Relaxed crystal structures

LiAgO2 (C2/m), relaxed in PBEsol:
{"group": "C2/m", "cell": {"a": 5.815, "b": 2.934, "c": 5.92, "beta": 121.66}, "sites": [["Ag", "2a", 0, 0, 0], ["Li", "2d", 0, 0.5, 0.5], ["O", "4i", 0.6687, 0, 0.2702]]}

Ag2CO3 (Pm), relaxed in r2SCAN:
{"group": "Pm", "cell": {"a": 5.232, "b": 3.216, "c": 5.113, "beta": 114.98}, "sites": [["Ag", "1a", 0, 0, 0], ["Ag", "1b", 0.7088, 0.5, 0.3106], ["C", "1b", 0.3357, 0.5, 0.6337], ["O", "1b", 0.2969, 0.5, 0.3667], ["O", "1b", 0.5886, 0.5, -0.1677], ["O", "1b", 0.122, 0.5, 0.6969]]}

SrAg4As2 (R-3m), relaxed in PBE:
{"group": "R-3m", "cell": {"a": 4.614, "c": 24.394}, "sites": [["Sr", "3a", 0, 0, 0], ["As", "6c", 0, 0, 0.2564], ["Ag", "6c", 0, 0, 0.4299], ["Ag", "6c", 0, 0, 0.1455]]}

NaAgO2 (Cmme), relaxed in r2SCAN:
{"group": "Cmme", "cell": {"a": 6.495, "b": 11.119, "c": 2.975}, "sites": [["Na", "4a", 0.25, 0, 0], ["Ag", "4g", 0, 0.25, 0.2071], ["O", "8m", 0, 0.1283, 0.7066]]}

LiAgO2 (Cmme), relaxed in r2SCAN:
{"group": "Cmme", "cell": {"a": 5.876, "b": 10.259, "c": 3.001}, "sites": [["Li", "4a", 0.25, 0, 0], ["Ag", "4g", 0, 0.25, 0.2963], ["O", "8m", 0, 0.1187, 0.7957]]}
